Relaxed structures from a DFT study of HCl adsorbed on β-Si3N4(0001) with 6.0 NH2 and 6.0 NH per nm²

They can include metastable forms and reference structures, such as a clean host or a free molecule. Learned potentials proposed many of the starting structures, and made any amorphous part.

A slab (ClH46N69Si45), relaxed in r2SCAN+rVV10 with the first 60 atoms held:
161
Lattice="13.1581 0 0 -6.5791 11.3953 0 0 0 26" pbc="T T F"
H 10.907 0.976 5
H 6.859 1.361 5
H 1.971 1.461 5
H 4.328 4.775 5
H 0.28 5.159 5
H 8.55 5.26 5
H -2.251 8.573 5
H 6.859 8.957 5
H 1.971 9.058 5
H 4.546 1.866 5.36
H -0.657 2.727 5.36
H 9.268 3.005 5.359
H -2.033 5.664 5.36
H 5.922 6.525 5.36
H 2.689 6.803 5.359
H 4.546 9.463 5.36
H -0.657 10.323 5.36
H -3.89 10.602 5.359
N 8.772 0 6.197
Si 10.487 0.212 6.197
Si 7.731 1.379 6.197
Si 1.52 2.207 6.197
N -0.203 2.392 6.197
N 4.609 2.426 6.197
N 8.752 2.779 6.197
N 2.193 3.798 6.197
Si 3.908 4.011 6.197
Si 1.152 5.177 6.197
Si 8.099 6.006 6.197
N -1.97 6.225 6.197
N 6.376 6.191 6.197
N 2.173 6.577 6.197
N -4.386 7.597 6.197
Si -2.672 7.809 6.197
Si 7.731 8.975 6.197
Si 1.52 9.804 6.197
N -0.203 9.989 6.197
N 4.609 10.023 6.197
N -4.406 10.375 6.197
N 4.386 0 7.649
N 10.985 1.02 7.649
N 1.97 1.372 7.649
N 6.782 1.406 7.649
Si 5.059 1.591 7.649
Si -1.152 2.42 7.649
Si 9.251 3.586 7.649
N -2.193 3.799 7.649
N 4.406 4.818 7.649
N 0.203 5.205 7.649
N 8.549 5.171 7.649
Si -1.52 5.389 7.649
Si 5.427 6.218 7.649
Si 2.672 7.384 7.649
N 4.386 7.597 7.649
N -2.173 8.617 7.649
N 1.97 8.969 7.649
N 6.782 9.003 7.649
Si 5.059 9.188 7.649
Si -1.152 10.017 7.649
Si -3.908 11.183 7.649
Si 10.494 0.202 9.108
Si 7.737 1.387 9.102
Si 1.507 2.205 9.106
N -0.219 2.398 9.101
N 4.616 2.411 9.097
N 8.755 2.791 9.091
N 2.193 3.801 9.132
Si 3.917 3.997 9.104
Si 1.162 5.188 9.089
Si 8.085 6.007 9.101
N -1.964 6.21 9.095
N 6.36 6.189 9.095
N 2.181 6.59 9.096
N -4.383 7.596 9.128
Si -2.664 7.799 9.103
Si 7.74 8.986 9.101
Si 1.506 9.806 9.101
N -0.219 9.984 9.095
N 4.62 10.011 9.095
N -4.396 10.387 9.093
N 2.193 11.394 9.126
Si -1.521 5.375 10.547
N 10.985 1.004 10.562
N 1.964 1.379 10.555
N 6.794 1.418 10.554
Si 5.075 1.58 10.559
Si -1.167 2.405 10.565
Si 9.235 3.597 10.554
N 10.955 3.795 10.641
N 4.413 4.798 10.56
N 0.209 5.226 10.551
N 8.53 5.176 10.556
Si 5.418 6.206 10.558
Si 2.678 7.41 10.55
N 4.392 7.599 10.647
N -2.153 8.583 10.563
N 1.952 8.971 10.555
N 6.802 9.009 10.555
Si 5.084 9.189 10.558
Si -1.157 9.999 10.561
Si -3.908 11.197 10.555
N -2.189 11.387 10.646
N -0.148 2.438 11.928
N 4.567 2.441 11.944
N 8.744 2.728 11.937
Si 1.205 5.14 11.943
N 6.415 6.213 11.945
N 2.194 6.521 11.939
N -0.15 10.007 11.942
N 4.583 10.059 11.936
N -4.393 10.309 11.928
Si 10.485 0.228 12.039
Si 7.722 1.359 12.019
Si 1.538 2.186 12.037
Si 3.916 4.013 12.027
Si 8.107 6.001 12.022
N -2.021 6.218 11.965
Si -2.681 7.819 12.026
Si 7.729 8.955 12.021
Si 1.548 9.811 12.02
N 8.773 0.002 12.163
N 2.201 3.788 12.169
N 8.776 7.585 12.176
H 4.142 1.819 12.634
H 9.508 2.678 12.612
H -2.58 5.596 12.56
H 2.979 6.434 12.589
H 6.079 6.893 12.627
H 4.203 9.43 12.641
H -3.648 10.283 12.623
H -0.484 10.694 12.619
H -0.587 2.708 12.806
H -0.689 5.844 13.141
N 6.726 1.272 13.425
N 2.101 1.371 13.439
N 4.315 4.924 13.438
N 8.699 5.174 13.414
N 0.185 5.355 13.438
N -2.229 8.707 13.428
N 6.735 8.885 13.43
N 2.133 8.991 13.419
H 1.803 0.407 13.511
N 10.858 1.1 13.461
H 6.053 2.006 13.586
H 8.419 4.218 13.57
H 5.289 5.137 13.597
H 1.892 8.026 13.568
H -1.261 8.96 13.555
H 6.103 9.655 13.593
H 11.767 1.339 13.833
H -0.049 4.471 14.012
H 0.679 5.957 14.092
H 10.203 1.005 14.222
H 7.205 1.018 14.277
H 1.787 1.869 14.272
H 3.874 4.577 14.28
H 8.713 5.706 14.273
H -2.666 8.424 14.294
H 7.232 8.645 14.277
H 2.148 9.521 14.278
Cl -0.256 3.025 15.221

A slab (ClH46N69Si45), relaxed in r2SCAN+rVV10 with the first 60 atoms held:
161
Lattice="13.1581 0 0 -6.5791 11.3953 0 0 0 26" pbc="T T F"
H 10.907 0.976 5
H 6.859 1.361 5
H 1.971 1.461 5
H 4.328 4.775 5
H 0.28 5.159 5
H 8.55 5.26 5
H -2.251 8.573 5
H 6.859 8.957 5
H 1.971 9.058 5
H 4.546 1.866 5.36
H -0.657 2.727 5.36
H 9.268 3.005 5.359
H -2.033 5.664 5.36
H 5.922 6.525 5.36
H 2.689 6.803 5.359
H 4.546 9.463 5.36
H -0.657 10.323 5.36
H -3.89 10.602 5.359
N 8.772 0 6.197
Si 10.487 0.212 6.197
Si 7.731 1.379 6.197
Si 1.52 2.207 6.197
N -0.203 2.392 6.197
N 4.609 2.426 6.197
N 8.752 2.779 6.197
N 2.193 3.798 6.197
Si 3.908 4.011 6.197
Si 1.152 5.177 6.197
Si 8.099 6.006 6.197
N -1.97 6.225 6.197
N 6.376 6.191 6.197
N 2.173 6.577 6.197
N -4.386 7.597 6.197
Si -2.672 7.809 6.197
Si 7.731 8.975 6.197
Si 1.52 9.804 6.197
N -0.203 9.989 6.197
N 4.609 10.023 6.197
N -4.406 10.375 6.197
N 4.386 0 7.649
N 10.985 1.02 7.649
N 1.97 1.372 7.649
N 6.782 1.406 7.649
Si 5.059 1.591 7.649
Si -1.152 2.42 7.649
Si 9.251 3.586 7.649
N -2.193 3.799 7.649
N 4.406 4.818 7.649
N 0.203 5.205 7.649
N 8.549 5.171 7.649
Si -1.52 5.389 7.649
Si 5.427 6.218 7.649
Si 2.672 7.384 7.649
N 4.386 7.597 7.649
N -2.173 8.617 7.649
N 1.97 8.969 7.649
N 6.782 9.003 7.649
Si 5.059 9.188 7.649
Si -1.152 10.017 7.649
Si -3.908 11.183 7.649
N 8.772 0 9.131
Si 10.493 0.2 9.102
Si 7.738 1.39 9.102
Si 1.506 2.208 9.102
N -0.219 2.392 9.095
N 4.617 2.413 9.095
N 8.76 2.792 9.095
N 2.193 3.798 9.131
Si 3.914 3.999 9.102
Si 1.159 5.189 9.102
Si 8.085 6.006 9.102
N -1.962 6.211 9.095
N 6.36 6.19 9.095
N 2.18 6.591 9.095
N -4.386 7.597 9.131
Si -2.665 7.797 9.102
Si 7.738 8.987 9.102
Si 1.506 9.805 9.102
N -0.219 9.989 9.095
N 4.617 10.01 9.095
N -4.399 10.389 9.095
N 4.386 0.001 10.649
N 10.99 1.002 10.557
N 1.952 1.376 10.557
N 6.795 1.42 10.557
Si 5.075 1.587 10.557
Si -1.163 2.408 10.557
Si 9.246 3.602 10.557
N -2.193 3.798 10.649
N 4.411 4.801 10.557
N 0.215 5.218 10.556
N 8.531 5.175 10.557
Si -1.504 5.385 10.556
Si 5.416 6.207 10.557
Si 2.667 7.4 10.557
N 4.386 7.597 10.649
N -2.167 8.6 10.556
N 1.951 8.973 10.557
N 6.794 9.016 10.556
Si 5.075 9.184 10.556
Si -1.163 10.006 10.556
Si -3.912 11.199 10.557
N -0.158 2.419 11.939
N 4.562 2.453 11.939
N 8.753 2.725 11.939
N -2.018 6.249 11.938
N 6.422 6.219 11.939
N 2.174 6.523 11.939
N -0.158 10.018 11.939
N 4.56 10.048 11.938
N -4.404 10.32 11.939
Si 10.476 0.226 12.019
Si 7.723 1.363 12.02
Si 1.537 2.209 12.02
Si 3.897 4.026 12.019
Si 1.144 5.161 12.019
Si 8.116 6.008 12.019
Si -2.682 7.823 12.017
Si 7.723 8.959 12.02
Si 1.536 9.806 12.019
N 8.771 0 12.184
N 2.193 3.799 12.183
N -4.385 7.597 12.181
H 4.142 1.819 12.618
H 9.509 2.681 12.621
H -0.498 3.096 12.621
H -2.438 5.616 12.619
H 2.931 6.477 12.62
H 6.085 6.899 12.621
H 4.144 9.415 12.62
H -3.651 10.28 12.625
H -0.497 10.697 12.62
N 10.918 1.127 13.428
N 6.721 1.293 13.427
N 2.101 1.378 13.425
N 4.337 4.928 13.427
N 0.143 5.091 13.427
N 8.677 5.177 13.428
N -2.235 8.716 13.432
N 6.72 8.888 13.427
N 2.096 8.973 13.427
H -1.251 8.917 13.546
H 6.054 9.64 13.542
H 1.793 0.428 13.573
H 11.898 1.33 13.559
H 6.051 2.037 13.559
H 8.363 4.227 13.562
H 5.316 5.137 13.558
H -0.526 5.836 13.558
H 1.785 8.021 13.557
H 10.488 0.801 14.281
H 7.214 1.079 14.282
H 2.07 1.913 14.28
H 3.909 4.603 14.282
H 0.639 4.882 14.282
H 8.605 5.715 14.281
H -2.63 8.339 14.283
H 7.244 8.736 14.279
H 2.024 9.507 14.283
Cl -3.909 10.239 15.955
H -4.626 10.356 17.01

A slab (ClH46N69Si45), relaxed in r2SCAN+rVV10 with the first 60 atoms held:
161
Lattice="13.1581 0 0 -6.5791 11.3953 0 0 0 26" pbc="T T F"
H 10.907 0.976 5
H 6.859 1.361 5
H 1.971 1.461 5
H 4.328 4.775 5
H 0.28 5.159 5
H 8.55 5.26 5
H -2.251 8.573 5
H 6.859 8.957 5
H 1.971 9.058 5
H 4.546 1.866 5.36
H -0.657 2.727 5.36
H 9.268 3.005 5.359
H -2.033 5.664 5.36
H 5.922 6.525 5.36
H 2.689 6.803 5.359
H 4.546 9.463 5.36
H -0.657 10.323 5.36
H -3.89 10.602 5.359
N 8.772 0 6.197
Si 10.487 0.212 6.197
Si 7.731 1.379 6.197
Si 1.52 2.207 6.197
N -0.203 2.392 6.197
N 4.609 2.426 6.197
N 8.752 2.779 6.197
N 2.193 3.798 6.197
Si 3.908 4.011 6.197
Si 1.152 5.177 6.197
Si 8.099 6.006 6.197
N -1.97 6.225 6.197
N 6.376 6.191 6.197
N 2.173 6.577 6.197
N -4.386 7.597 6.197
Si -2.672 7.809 6.197
Si 7.731 8.975 6.197
Si 1.52 9.804 6.197
N -0.203 9.989 6.197
N 4.609 10.023 6.197
N -4.406 10.375 6.197
N 4.386 0 7.649
N 10.985 1.02 7.649
N 1.97 1.372 7.649
N 6.782 1.406 7.649
Si 5.059 1.591 7.649
Si -1.152 2.42 7.649
Si 9.251 3.586 7.649
N -2.193 3.799 7.649
N 4.406 4.818 7.649
N 0.203 5.205 7.649
N 8.549 5.171 7.649
Si -1.52 5.389 7.649
Si 5.427 6.218 7.649
Si 2.672 7.384 7.649
N 4.386 7.597 7.649
N -2.173 8.617 7.649
N 1.97 8.969 7.649
N 6.782 9.003 7.649
Si 5.059 9.188 7.649
Si -1.152 10.017 7.649
Si -3.908 11.183 7.649
N 8.772 0 9.131
Si 10.493 0.2 9.102
Si 7.738 1.39 9.102
Si 1.506 2.208 9.102
N -0.219 2.392 9.095
N 4.617 2.413 9.095
N 8.759 2.792 9.095
N 2.193 3.798 9.131
Si 3.914 3.999 9.102
Si 1.159 5.189 9.102
Si 8.085 6.007 9.102
N -1.962 6.212 9.095
N 6.36 6.19 9.095
N 2.181 6.59 9.095
N -4.386 7.597 9.131
Si -2.665 7.797 9.102
Si 7.738 8.987 9.102
Si 1.506 9.805 9.102
N -0.219 9.988 9.095
N 4.617 10.01 9.095
N -4.399 10.389 9.095
N 4.386 0 10.649
N 10.99 1.003 10.556
N 1.952 1.375 10.556
N 6.795 1.42 10.557
Si 5.075 1.587 10.557
Si -1.164 2.409 10.556
Si 9.245 3.602 10.556
N -2.194 3.799 10.649
N 4.411 4.801 10.556
N 0.215 5.218 10.557
N 8.531 5.175 10.557
Si -1.504 5.386 10.557
Si 5.416 6.207 10.556
Si 2.667 7.4 10.557
N 4.386 7.597 10.649
N -2.168 8.599 10.557
N 1.952 8.973 10.556
N 6.795 9.017 10.557
Si 5.075 9.184 10.557
Si -1.163 10.005 10.556
Si -3.911 11.198 10.556
N -0.159 2.422 11.938
N 4.56 2.452 11.939
N 8.753 2.725 11.938
N 6.422 6.22 11.938
N -2.017 6.251 11.939
N 2.175 6.523 11.939
N -0.157 10.016 11.938
N 4.562 10.049 11.938
N -4.403 10.322 11.939
Si 10.476 0.227 12.019
Si 7.723 1.363 12.02
Si 1.536 2.209 12.017
Si 3.897 4.026 12.02
Si 1.145 5.161 12.019
Si 8.116 6.008 12.019
Si -2.681 7.824 12.02
Si 7.724 8.96 12.019
Si 1.537 9.806 12.019
N 8.772 0 12.183
N 2.192 3.798 12.181
N -4.386 7.597 12.184
H 4.149 1.82 12.625
H 9.509 2.682 12.621
H -0.497 3.102 12.618
H -2.433 5.618 12.621
H 2.932 6.474 12.621
H 6.082 6.897 12.62
H 4.144 9.416 12.62
H -3.646 10.276 12.62
H -0.496 10.697 12.618
N 10.916 1.129 13.427
N 6.722 1.29 13.425
N 2.084 1.375 13.432
N 4.337 4.93 13.427
N 0.145 5.09 13.428
N 8.675 5.175 13.428
N -2.241 8.727 13.427
N 6.723 8.892 13.427
N 2.099 8.974 13.427
H 1.767 0.422 13.544
H 5.321 5.13 13.543
H 11.896 1.336 13.558
H 6.053 2.031 13.573
H 8.36 4.224 13.559
H -0.521 5.838 13.562
H 1.79 8.021 13.558
H -1.262 8.935 13.56
H 6.054 9.638 13.557
H 10.488 0.804 14.282
H 7.201 1.049 14.28
H 1.949 1.905 14.283
H 3.943 4.552 14.279
H 0.647 4.884 14.281
H 8.607 5.711 14.282
H -2.673 8.406 14.282
H 7.221 8.688 14.283
H 2.031 9.507 14.282
Cl 4.228 2.052 15.945
H 4.694 2.602 17.004
